Relaxed point defects in Li5AlTe4 (P21/m)

Each is one defect in a periodic cell, named by the atoms that it adds and removes. Nearby atoms may have rearranged, and its site needn't be the most stable one. Unless it was free, the lattice is the bulk crystal's, which may come from another functional.

One interstitial H atom (Al2HLi10Te8, net moment 0.5 μB), relaxed in r2SCAN with the lattice free:
21
Lattice="0.0365 -0.03 7.1419 7.7996 0.0698 -7.0601 0.0455 9.0041 -0.0382" pbc="T T T"
Te 6.746 6.762 -5.394
Te 6.54 2.259 -5.293
Li 5.288 8.941 -4.556
Li 5.261 4.596 -4.539
Al 6.52 2.258 -2.663
Li 6.544 6.771 -2.544
Te 5.255 0.154 -1.694
Te 5.276 4.398 -1.721
Li 3.652 6.625 -0.097
Li 7.861 8.988 -0.016
Li 4.294 2.299 0.053
H 2.894 1.95 1.353
Te 2.655 4.574 1.678
Te 2.681 8.786 1.657
Li 1.395 2.201 2.488
Al 1.364 6.666 2.656
Li 2.648 0.018 4.547
Li 2.666 4.342 4.519
Te 1.397 6.691 5.288
Te 1.148 2.187 5.356
Li 0.07 4.419 7.085
